Relaxed structures: R-3m NaYS2(10-14) on Immm K2PtS2(011)

2 cells of NaYS2(10-14) on 3 of K2PtS2(011), with [1-210] along [31-1]; the film is strained by +3.9% and −3.8% in the plane and +0.3% along its normal. The learned potential PET-MAD placed the film on the substrate, for up to three pairs of terminations. DFT then relaxed up to 6 Å on each side of the interface, with the rest of the substrate held and the rest of the film rigid, and the same atoms of each slab alone.

The interface (24 K, 14 Na, 12 Pt, 52 S and 14 Y atoms), relaxed in r2SCAN+rVV10:
116
Lattice="-5.4152 -5.8401 0 5.4152 -5.8401 0 0 0 53.76" pbc="T T F"
K -0.001 -10.392 6.878
K -1.806 -4.552 6.878
K 1.804 -4.552 6.878
S -1.809 -7.822 7.244
S 1.802 -7.822 7.244
S -0.004 -1.982 7.244
Pt -3.616 -6.94 8.489
Pt -0.005 -6.94 8.489
Pt 3.605 -6.94 8.489
S -1.809 -6.007 9.713
S 1.801 -6.007 9.713
S -0.004 -0.167 9.713
K -1.806 -9.204 10.246
K 1.804 -9.204 10.246
K -0.001 -3.364 10.246
K -3.61 -6.247 12.366
K 0 -6.247 12.366
K 3.61 -6.247 12.366
S 0 -9.456 12.872
S -1.805 -3.615 12.872
S 1.805 -3.615 12.872
Pt -1.805 -8.528 14.095
Pt 1.805 -8.528 14.095
Pt 0 -2.688 14.095
S -3.61 -7.6 15.319
S 0 -7.6 15.319
S 3.61 -7.6 15.319
K 0 -10.809 15.825
K -1.805 -4.969 15.825
K 1.805 -4.969 15.825
K -1.805 -7.823 17.989
K 1.805 -7.823 17.989
K 0 -1.983 17.989
S -3.61 -5.192 18.495
S 0 -5.192 18.495
S 3.61 -5.192 18.495
Pt 0 -10.104 19.719
Pt -1.805 -4.264 19.719
Pt 1.805 -4.264 19.719
S -1.805 -9.176 20.942
S 1.805 -9.176 20.942
S 0 -3.336 20.942
K -3.61 -6.545 21.448
K 0 -6.545 21.448
K 3.61 -6.545 21.448
K -0.012 -9.432 23.589
K -1.81 -3.588 23.607
K 1.831 -3.605 23.571
S 1.743 -6.791 24.071
S -1.8 -6.742 24.147
S 0.085 -0.923 24.058
Pt 3.619 -5.894 25.237
Pt -3.609 -5.851 25.405
Pt 0.019 -5.848 25.39
S 1.888 -5.007 26.546
S -0.07 -10.86 26.559
S -1.786 -4.972 26.72
K -0.006 -2.458 26.781
K -1.779 -8.227 26.916
K 1.809 -8.256 26.958
S 3.773 -7.571 29.558
Na 3.722 -4.658 29.648
Y -1.699 -4.487 29.732
S 1.077 -10.355 29.85
S -1.749 -7.259 29.913
S 1.001 -4.142 29.925
Na 1.072 -7.292 30.055
Y 0.943 -1.35 30.105
S -1.644 -4.523 32.532
Na 3.709 -7.343 32.65
Na 1.046 -10.143 32.668
Y -1.662 -7.28 32.679
Y 1.031 -4.345 32.654
S 3.717 -4.21 32.75
S 1.026 -1.54 32.697
S 1.019 -7.118 32.766
S -1.653 -7.329 35.423
S 1.054 -4.409 35.423
Y 1.031 -7.189 35.497
Na -1.677 -4.269 35.499
Y 3.739 -4.269 35.497
Na 1.031 -1.349 35.499
S 1.008 -9.974 35.574
S 3.716 -7.054 35.574
S 1.029 -7.302 38.243
S 3.737 -4.382 38.243
Y 1.006 -10.082 38.318
Na -1.702 -7.162 38.32
Y 3.714 -7.162 38.318
Na 1.006 -4.242 38.32
S -1.725 -4.106 38.395
S 0.983 -1.187 38.395
S 1.004 -10.195 41.064
S 3.712 -7.275 41.064
Na 0.981 -7.135 41.14
Y -1.726 -4.215 41.138
Na 3.688 -4.215 41.14
Y 0.981 -1.295 41.138
S -1.75 -7 41.215
S 0.958 -4.08 41.215
S -1.707 -4.281 43.881
S 1.001 -1.361 43.881
Na 0.998 -9.986 43.987
Na 3.705 -7.066 43.987
Y -1.738 -7.045 43.974
S 0.974 -6.922 43.982
Y 0.97 -4.125 43.974
S 3.681 -4.002 43.982
Y 1.065 -7.058 46.624
Y 3.772 -4.138 46.624
S -1.659 -7.184 46.705
S 1.049 -4.264 46.705
Na -1.727 -4.049 46.784
Na 0.981 -1.129 46.784
S 0.969 -9.734 46.916
S 3.676 -6.814 46.916

The strained slab of R-3m NaYS2(10-14) alone (14 Na, 28 S and 14 Y atoms), relaxed in r2SCAN+rVV10:
56
Lattice="-5.4152 -5.8401 0 5.4152 -5.8401 0 0 0 30.24" pbc="T T F"
S 1.056 -10.424 6.526
S 3.764 -7.503 6.526
Na 1.033 -7.397 6.658
S -1.733 -7.13 6.73
Na 3.743 -4.488 6.655
S 0.974 -4.212 6.728
Y -1.747 -4.343 6.815
Y 0.961 -1.424 6.815
Na 1.026 -10.185 9.448
Y -1.649 -7.279 9.46
Na 3.741 -7.262 9.459
S -1.651 -4.483 9.456
Y 1.057 -4.361 9.459
S 1.056 -1.563 9.456
S 1.027 -7.123 9.553
S 3.732 -4.202 9.554
S -1.638 -7.327 12.22
S 1.07 -4.407 12.22
Y 1.047 -7.187 12.295
Na -1.661 -4.267 12.297
Y 3.755 -4.267 12.295
Na 1.046 -1.347 12.297
S 1.023 -9.971 12.372
S 3.731 -7.051 12.372
S 1.045 -7.3 15.041
S 3.752 -4.379 15.041
Y 1.022 -10.08 15.115
Na -1.686 -7.16 15.117
Y 3.729 -7.16 15.115
Na 1.021 -4.24 15.117
S -1.709 -4.104 15.193
S 0.998 -1.184 15.193
S 1.02 -10.192 17.861
S 3.727 -7.272 17.861
Na 0.996 -7.133 17.938
Y -1.711 -4.213 17.936
Na 3.704 -4.213 17.938
Y 0.997 -1.292 17.936
S -1.734 -6.997 18.013
S 0.973 -4.077 18.013
S -1.691 -4.278 20.678
S 1.016 -1.358 20.678
Na 1.013 -9.983 20.785
Na 3.721 -7.063 20.785
Y -1.722 -7.043 20.771
S 0.989 -6.919 20.78
Y 0.985 -4.123 20.771
S 3.697 -3.999 20.78
Y 1.08 -7.055 23.422
Y 3.788 -4.135 23.422
S -1.643 -7.181 23.503
S 1.064 -4.261 23.503
Na -1.712 -4.046 23.581
Na 0.996 -1.126 23.581
S 0.984 -9.732 23.714
S 3.692 -6.811 23.714
